Relaxed structures: amorphous Zn54In35W11 oxide

A learned potential made each cell by melting and quenching, and DFT then relaxed it at 0 K.

A cell of the glass, with its volume free (In14O58W5Zn22), relaxed in r2SCAN+rVV10:
99
Lattice="10.8158 0 0 0 10.8158 0 0 0 10.8158" pbc="T T T"
O 2.138 5.799 0.09
O 4.15 7.465 0.055
In 6.876 1.691 0.335
In 7.893 9.328 0.391
In 9.908 3.449 0.453
O 9.831 10.205 0.721
Zn 4.15 1.884 0.916
Zn 0.011 8.557 0.948
O 5.85 9.402 0.852
O 9.032 7.498 0.979
O 1.922 8.394 1.146
O 8.752 1.972 1.207
W 2.382 4.381 1.187
O 2.647 0.687 1.31
Zn 5.337 7.574 1.536
O 0.789 3.648 1.628
O 5.787 1.443 2.089
O 3.861 3.552 2.069
Zn 2.65 9.731 2.344
O 6.986 7.07 2.465
In 9.515 0.451 2.698
O 8.954 5.121 2.722
O 2.429 5.47 2.746
O 7.923 9.774 2.676
Zn 5.946 10.394 2.677
W 8.728 6.921 2.773
O 10.443 7.885 2.941
Zn 2.003 1.475 3.031
O 0.767 10.754 3.045
O 4.506 7.09 3.233
Zn 1.176 6.799 3.289
Zn 4.945 2.661 3.41
O 4.306 9.672 3.531
O 9.046 2.269 3.927
Zn 7.801 4.141 3.998
O 2.215 8.304 4.002
O 1.478 2.953 4.138
O 3.644 1.523 4.32
Zn 2.482 4.759 4.568
O 8.617 7.302 4.615
O 6.261 3.269 4.7
In 10.498 3.637 4.713
W 4.043 7.912 4.735
In 0.659 9.493 4.742
O 6.504 0.102 4.757
O 0.567 5.588 4.802
In 7.732 9.223 4.871
O 9.531 10.418 4.884
Zn 7.537 1.667 5.008
In 4.546 0.05 5.429
O 5.76 8.177 5.477
O 8.807 4.592 5.595
O 3.437 6.455 5.641
Zn 2.298 2.113 5.735
Zn 9.937 6.281 5.911
O 1.341 0.442 5.975
O 3.341 3.78 6.041
O 3.439 9.307 6.169
Zn 5.161 3.17 6.305
In 10.099 0.746 6.58
O 0.575 8.626 6.644
O 10.632 2.777 6.78
O 8.143 1.583 6.912
O 7.935 9.281 6.982
O 5.189 1.355 7.052
Zn 8.828 3.493 7.181
In 3.357 5.371 7.521
In 1.966 10.006 7.632
O 9.606 6.517 7.754
In 6.457 7.916 7.786
In 6.869 0.233 7.913
O 5.571 6.058 7.929
In 9.796 8.559 8.067
O 1.537 4.671 8.179
Zn 1.077 2.86 8.351
O 4.721 3.825 8.381
O 5.473 9.588 8.389
O 10.531 10.518 8.365
O 2.32 1.263 8.495
O 7.688 4.101 8.547
O 2.827 7.109 8.527
Zn 4.117 1.943 8.691
Zn 0.291 5.864 8.923
W 6.208 4.716 9.283
O 8.077 8.232 9.382
O 2.755 9.548 9.606
O 7.818 0.371 9.812
O 0.542 7.739 9.812
Zn 9.809 0.549 9.97
O 0.108 2.127 9.966
Zn 8.591 6.492 10.091
Zn 4.726 9.93 10.129
O 5.033 1.07 10.153
O 9.836 5.112 10.218
W 2.496 7.758 10.19
O 6.64 6.112 10.335
Zn 1.828 1.242 10.463
O 2.786 3.145 10.651
O 6.061 3.565 10.686

A cell of the glass, with its volume free (In16O59W4Zn23), relaxed in r2SCAN+rVV10:
102
Lattice="10.8917 0 0 0 10.8917 0 0 0 10.8917" pbc="T T T"
O 1.491 2.17 0.046
O 7.276 1.115 0.118
Zn 10.256 5.774 0.388
O 5.644 9.43 0.447
Zn 10.416 9.122 0.543
In 5.71 2.572 0.56
Zn 3.677 8.856 0.762
O 9.821 0.98 0.978
O 7.595 3.646 0.964
O 6.775 6.459 1.135
O 3.641 6.808 1.143
O 8.52 8.89 1.159
O 4.08 3.667 1.297
Zn 8.132 10.819 1.397
Zn 2.358 3.011 1.882
O 9.704 5.955 2.2
O 0.177 9.984 2.169
O 5.249 1.328 2.281
Zn 5.216 6.613 2.275
O 3.507 9.512 2.521
In 5.502 9.985 2.537
W 10.769 1.065 2.603
In 8.091 7.397 2.642
O 1.701 1.327 2.775
O 10.174 2.775 2.803
In 8.568 4.211 2.763
O 1.578 4.493 2.831
O 7.297 0 3.201
O 6.125 8.146 3.324
O 7.229 2.847 3.517
Zn 0.123 5.554 3.588
Zn 0.239 8.804 3.715
Zn 2.758 10.731 3.766
O 7.586 5.691 3.898
W 5.929 1.751 3.959
In 2.76 5.659 3.955
O 10.049 0.458 4.136
O 4.74 5.94 4.098
O 1.264 7.166 4.193
O 9.192 8.299 4.269
O 4.67 0.204 4.532
O 4.779 3.006 4.612
O 1.478 9.892 5.005
In 8.316 10.19 4.964
O 10.041 5.015 5.187
In 5.349 7.714 5.239
Zn 5.716 4.748 5.422
O 6.976 1.174 5.48
In 8.631 6.489 5.561
O 1.385 2.162 5.665
O 2.158 4.692 5.773
Zn 3.178 2.88 5.898
Zn 1.873 8.191 5.873
O 6.626 9.279 6.039
In 0.512 0.44 6.245
O 9.488 2.278 6.397
In 0.236 3.729 6.401
O 6.616 6.441 6.369
In 5.396 0.084 6.548
O 3.676 7.657 6.485
O 7.014 3.728 6.56
O 9.6 10.426 6.616
O 4.131 1.705 7.114
O 4.511 4.639 7.106
W 7.915 2.376 7.266
O 9.013 7.605 7.281
In 2.626 5.744 7.493
O 1.124 7.616 7.602
Zn 7.147 8.182 7.63
O 6.977 0.926 7.928
O 1.635 0.057 8.057
Zn 5.779 5.659 8.127
O 0.518 4.954 8.187
Zn 9.256 9.862 8.338
O 4.705 10.046 8.279
O 0.317 2.45 8.525
Zn 4.601 3.084 8.46
Zn 3.355 0.628 8.647
In 10.299 6.711 8.597
Zn 4.142 8.228 8.648
Zn 1.297 9.151 8.773
O 8.351 3.018 8.86
O 5.949 7.357 8.968
O 2.782 3.771 9.1
O 3.351 6.502 9.233
O 7.64 9.441 9.177
Zn 0.588 0.821 9.655
O 10.591 10.044 9.711
In 6.111 10.83 9.72
W 1.025 3.586 9.823
O 5.671 4.341 9.792
O 4.664 1.533 9.871
O 8.662 6.323 9.968
O 2.739 8.986 10.037
O 0.139 7.462 10.537
Zn 7.354 5.072 10.58
Zn 2.028 7.141 10.649
In 7.187 7.96 10.6
O 10.24 3.879 10.67
In 3.836 5.097 10.725
Zn 8.816 2.465 10.795
O 1.516 5.131 10.846

A cell of the glass, with its volume free (In14O59W5Zn23), relaxed in r2SCAN+rVV10:
101
Lattice="10.8362 0 0 0 10.8362 0 0 0 10.8362" pbc="T T T"
In 2.737 0.376 0.142
O 10.054 4.617 0.34
O 8.871 1.937 0.529
O 4.475 4.654 0.658
O 9.514 7.193 0.726
Zn 5.598 6.416 0.836
O 9.958 9.933 0.837
Zn 5.689 9.807 1.003
O 7.437 10.629 1.047
O 0.719 1.947 1.19
W 10.785 5.894 1.422
O 1.537 4.84 1.534
O 6.494 8 1.529
In 4.873 2.873 1.634
Zn 3.079 8.228 1.554
O 1.901 9.93 1.669
O 3.407 1.464 1.764
O 1.131 7.434 1.752
In 8.443 8.733 1.845
Zn 0.192 0.257 2.065
W 8.014 1.468 2.056
O 4.461 9.445 2.51
O 4.327 6.887 2.589
O 6.228 1.592 2.679
In 1.648 2.926 2.769
O 8.372 3.027 2.945
O 10.106 5.702 3.046
O 9.106 0.483 3.098
O 3.554 3.711 3.261
In 3.066 10.802 3.355
Zn 0.743 8.29 3.469
W 5.587 8.037 3.558
O 9.661 8.576 3.56
O 6.859 9.383 3.62
O 1.181 1.027 3.66
Zn 3.383 5.619 3.76
O 6.741 6.695 3.984
O 0.451 3.661 4.397
Zn 9.367 3.175 4.512
O 1.819 6.594 4.468
O 1.846 9.414 4.575
Zn 6.066 1.21 4.682
In 8.527 9.804 4.816
O 4.121 1.017 4.853
O 4.606 8.277 5.023
Zn 4.055 3.145 5.064
In 0.015 5.691 5.114
Zn 0.732 0.094 5.296
O 4.551 5.426 5.336
O 6.066 3.114 5.428
In 6.617 5.154 5.375
O 7.327 0.36 5.737
O 8.727 4.875 5.743
In 2.552 7.973 5.967
Zn 1.122 2.833 6.124
O 9.977 10.397 6.207
O 9.437 2.45 6.326
O 2.884 3.519 6.543
O 8.18 8.388 6.544
Zn 3.532 0.415 6.621
O 0.31 7.276 6.637
O 1.552 1.057 6.76
O 0.215 4.452 6.927
Zn 8.596 0.809 7.106
Zn 3.833 5.244 7.106
Zn 5.712 2.832 7.314
O 6.525 6.169 7.349
Zn 10.137 8.764 7.279
O 2.861 9.566 7.294
W 9.185 3.957 7.53
O 2.886 6.806 7.799
W 7.021 7.817 7.799
O 4.638 1.362 7.916
O 7.452 3.548 8.028
O 5.57 8.823 7.971
In 0.89 5.962 8.252
Zn 1.205 10.763 8.331
Zn 3.073 2.769 8.402
O 4.637 4.098 8.436
O 9.406 5.553 8.479
O 7.745 0.651 8.885
O 9.828 2.826 8.861
O 10.328 9.689 8.949
In 3.688 8.625 9.011
O 1.839 4.293 9.342
Zn 5.74 0.701 9.362
O 7.858 7.88 9.361
O 1.903 1.556 9.469
Zn 7.832 2.439 9.812
O 2.006 9.592 9.808
Zn 5.754 4.261 9.907
Zn 8.888 10.55 10.125
Zn 8.554 6.071 10.186
O 0.912 6.658 10.218
In 0.469 2.983 10.318
O 4.608 10.275 10.314
O 6.014 2.346 10.644
In 2.785 5.543 10.72
O 3.879 7.352 10.727
In 0.412 8.647 10.697
O 6.966 5.362 10.795

A cell of the glass, with its volume free (In14O58W5Zn22), relaxed in r2SCAN+rVV10:
99
Lattice="10.7 0 0 0 10.7 0 0 0 10.7" pbc="T T T"
O 3.63 2.474 0.42
O 7.127 8.716 0.534
O 3.33 5.204 0.72
O 0.458 2.954 0.799
O 10.043 6.012 0.823
O 1.842 0.068 0.89
Zn 0.058 0.966 1.192
In 5.003 1.064 1.328
O 8.271 3.196 1.343
O 6.08 6.622 1.484
O 4.314 8.678 1.469
In 2.296 3.567 1.598
O 2.302 7.44 1.581
O 8.995 0.139 1.779
O 0.525 8.986 1.787
In 9.873 4.311 2.003
In 6.624 4.474 2.003
W 2.464 9.379 1.998
Zn 0.453 6.907 2.112
In 4.039 6.424 2.34
W 6.393 8.516 2.302
O 6.26 10.289 2.407
O 3.614 0.122 2.634
Zn 7.861 1.525 2.551
O 6.054 2.352 2.677
O 1.021 4.856 2.835
O 8 8.178 3.138
In 9.754 9.393 3.131
O 0.489 1.204 3.275
O 2.982 2.844 3.446
O 8.273 5.069 3.354
O 5.235 4.831 3.537
O 5.444 7.755 3.706
O 2.193 9.158 3.778
Zn 2.523 0.947 3.964
O 10.511 7.455 3.982
O 8.874 2.152 4.174
O 3.147 6.279 4.287
In 4.92 2.849 4.415
In 2.031 4.413 4.672
In 8.673 6.707 4.711
Zn 7.918 3.748 4.81
O 9.866 10.323 4.936
O 7.032 10.477 4.866
W 10.463 1.47 4.973
Zn 5.107 6.247 4.953
In 1.621 7.58 5.169
O 4.396 0.838 5.415
O 0.278 3.238 5.362
O 1.529 0.986 5.643
O 6.506 2.946 5.874
O 3.462 3.48 5.973
W 5.752 10.429 6.013
O 8.65 5.055 6.054
O 1.105 5.703 6.07
O 8.243 7.952 6.276
O 5.306 8.755 6.37
Zn 9.513 9.332 6.563
Zn 10.358 4.553 6.678
O 5.837 5.705 6.684
O 9.669 1.304 6.805
O 0.713 8.801 6.784
O 2.853 7.574 6.903
In 2.849 1.73 7.108
Zn 7.817 1.993 7.083
Zn 4.897 4.052 7.205
O 6.512 0.469 7.513
Zn 7.654 5.07 7.707
O 3.05 10.304 7.709
In 4.643 7.09 7.785
Zn 1.914 5.68 7.855
Zn 7.76 8.026 8.155
W 1.991 8.905 8.196
Zn 10.373 0.324 8.399
O 4.459 2.542 8.354
O 8.262 3.296 8.481
O 0.216 4.673 8.526
O 3.702 5.284 8.545
O 8.792 9.635 8.571
O 1.457 1.786 8.703
Zn 5.485 1.107 9.056
O 8.271 6.317 9.064
O 1.119 7.099 9.076
O 6.028 7.795 9.093
O 0.878 9.772 9.276
In 10.513 2.943 9.449
O 3.335 8.165 9.386
Zn 10.134 6.288 9.615
Zn 4.317 4.02 9.997
Zn 2.633 1.024 10.062
O 9.72 1.145 10.069
O 4.367 0.057 10.221
Zn 7.508 2.991 10.226
Zn 4.953 8.945 10.249
Zn 6.805 6.432 10.367
Zn 2.463 6.65 10.418
In 8.224 10.386 10.489
O 6.743 1.212 10.57
O 6.187 4.44 10.574

A cell of the glass, with its volume free (In16O59W4Zn23), relaxed in r2SCAN+rVV10:
102
Lattice="10.9023 0 0 0 10.9023 0 0 0 10.9023" pbc="T T T"
In 3.135 2.97 0.137
Zn 0.085 5.162 0.192
O 1.277 6.667 0.2
O 6.927 10.658 0.421
O 9.719 9.142 0.662
O 9.529 1.364 0.767
O 1.853 1.286 0.913
Zn 5.371 0.719 0.972
Zn 6.534 3.535 0.96
Zn 2.896 7.456 1.139
O 5.873 5.352 1.155
O 4.787 2.572 1.332
Zn 0.264 8.163 1.319
O 2.001 9.247 1.262
O 2.648 4.472 1.483
In 7.95 9.311 1.685
O 5.873 8.519 1.766
O 10.449 4.644 2.014
In 9.506 2.83 2.193
O 4.185 0.075 2.343
Zn 4.228 5.164 2.254
Zn 6.427 6.701 2.442
O 7.483 2.974 2.554
Zn 1.348 5.333 2.635
In 1.841 0.076 2.722
O 8.168 7.458 2.825
O 0.394 7.061 2.934
O 3.586 7.108 2.928
Zn 9.526 6.111 3.005
Zn 4.215 1.983 3.1
In 4.489 9.094 3.23
O 0.112 10.065 3.479
O 8.1 10.252 3.643
O 10.707 2.213 3.81
O 5.337 5.448 3.876
O 2.598 1.566 4.07
Zn 1.045 8.499 4.178
O 2.706 9.611 4.188
Zn 9.83 0.375 4.283
O 8.577 4.907 4.321
In 6.641 3.876 4.36
O 2.025 4.858 4.388
O 5.488 2.151 4.53
Zn 8.369 8.497 4.548
Zn 1.491 3.025 4.748
In 6.777 0.576 4.758
Zn 9.534 3.31 5.022
In 3.6 6.196 4.993
O 5.343 10.007 5.025
Zn 3.558 0.199 5.178
O 8.545 1.669 5.306
Zn 0.527 5.963 5.509
O 9.844 7.334 5.511
O 1.829 7.348 5.563
O 7.13 7.732 5.801
O 10.794 4.273 6.054
In 8.192 6.005 6.129
O 6.78 4.483 6.371
O 9.29 10.38 6.377
O 2.266 2.555 6.631
O 4.055 7.813 6.566
Zn 5.803 8.763 6.634
O 3.776 4.877 6.729
Zn 10.111 8.652 6.892
O 1.014 9.519 6.85
O 3.351 10.87 7.044
O 6.856 0.858 7.063
W 8.719 0.985 7.308
W 2.444 8.383 7.318
O 10.593 1.648 7.391
In 1.487 0.674 7.614
O 8.542 2.814 7.831
W 3.117 3.642 7.82
In 10.44 3.886 8.038
O 9.125 5.663 8.026
O 4.761 2.613 8.054
O 1.666 7.012 8.106
In 5.015 0.499 8.219
In 6.651 3.677 8.263
O 1.596 4.513 8.395
O 5.853 9.515 8.376
O 9.379 8.176 8.65
O 2.879 9.147 8.882
O 8.738 0.254 8.991
O 6.801 5.695 9.09
O 2.331 2.077 9.256
W 8.383 6.762 9.439
O 0.627 10.771 9.493
O 3.805 4.539 9.627
Zn 2.454 6.097 9.654
Zn 9.862 9.712 9.788
O 6.849 2.753 10.141
O 10.547 3.604 10.086
O 4.419 0.058 10.252
Zn 5.259 5.817 10.277
O 7.301 7.899 10.355
In 5.516 9.009 10.377
In 0.27 1.705 10.457
O 4.113 7.359 10.495
In 2.446 10.427 10.547
Zn 7.935 1.243 10.559
O 9.248 6.099 10.8

A cell of the glass, with its volume free (In14O59W5Zn23), relaxed in r2SCAN+rVV10:
101
Lattice="10.7807 0 0 0 10.7807 0 0 0 10.7807" pbc="T T T"
Zn 2.372 1.295 0.213
O 1.951 5.226 0.218
O 4.66 8.118 0.291
O 9.763 3.872 0.387
O 7.069 9.288 0.356
O 8.683 1.308 0.814
Zn 3.25 6.647 0.759
O 4.733 5.219 0.945
O 10.402 9.118 0.94
O 5.822 0.977 1.193
Zn 0.551 4.533 1.243
Zn 9.206 7.533 1.355
In 1.882 9.143 1.377
In 3.349 3.78 1.48
O 3.403 10.689 1.515
O 1.556 2.704 1.625
Zn 6.649 5.081 1.647
Zn 7.518 10.646 1.631
O 7.491 6.747 1.658
Zn 6.067 7.956 1.687
In 10.282 0.259 1.92
Zn 8.975 3.008 2.009
O 7.159 3.397 2.424
O 2.484 7.43 2.424
W 4.706 0.579 2.819
O 4.127 2.295 2.811
O 5.676 9.609 2.763
O 10.601 4.4 3.083
O 10.034 6.895 3.086
O 1.014 10.074 3.109
O 8.616 10.226 3.239
O 9.994 1.846 3.323
O 2.774 4.934 3.301
Zn 1.014 2.773 3.469
O 4.914 6.873 3.497
O 6.18 1.067 3.977
W 3.262 6.541 3.968
In 0.138 8.389 4.184
O 3.706 0.022 4.308
In 6.77 3.174 4.39
O 8.059 5.088 4.358
W 9.779 5.41 4.401
In 6.883 9.733 4.481
In 9.375 0.701 4.938
O 2.085 7.865 4.87
Zn 1.689 10.749 4.939
O 1.805 2.03 4.954
O 7.732 7.832 5.04
O 4.987 3.633 5.179
In 3.815 1.981 5.484
O 10.397 6.765 5.571
O 10.649 9.905 5.563
O 10.18 4.233 5.782
O 3.455 6.008 5.779
O 5.605 8.796 5.96
O 7.931 10.578 6.127
O 7.897 2.847 6.166
Zn 4.129 9.949 6.519
O 10.232 1.695 6.607
O 6.398 5.921 6.635
Zn 2.091 7.159 6.744
W 6.92 7.6 6.651
O 2.348 0.313 6.816
O 5.074 0.868 6.793
In 4.684 4.682 6.948
Zn 1.357 2.062 6.985
Zn 9.649 9.517 7.232
W 9.249 3.138 7.328
O 3.018 3.191 7.353
Zn 10.03 6.34 7.454
O 8.59 7.709 7.51
O 3.197 8.562 7.561
Zn 7.117 0.38 7.756
O 9.026 4.817 8.097
O 1.076 6.201 8.12
O 5.635 3.458 8.394
O 6.199 8.136 8.428
Zn 2.045 9.974 8.422
O 0.398 3.135 8.477
O 0.346 9.132 8.523
In 4.318 1.818 8.566
O 8.588 2.26 8.786
O 3.93 5.651 8.766
O 8.596 10.149 8.796
In 2.063 4.44 8.99
In 4.197 7.678 9.086
O 6.11 0.815 9.33
O 3.391 0.108 9.572
Zn 0.504 7.461 9.632
Zn 7.912 8.438 9.579
Zn 5.242 4.599 9.901
Zn 10.138 10.105 9.937
Zn 10.35 2.326 10.118
Zn 8.719 5.196 10.091
O 3.33 2.888 10.225
O 9.397 7.011 10.161
O 2.168 8.046 10.41
In 7.119 2.218 10.476
O 7.085 4.282 10.586
In 5.152 10.182 10.629
O 0.497 0.732 10.764
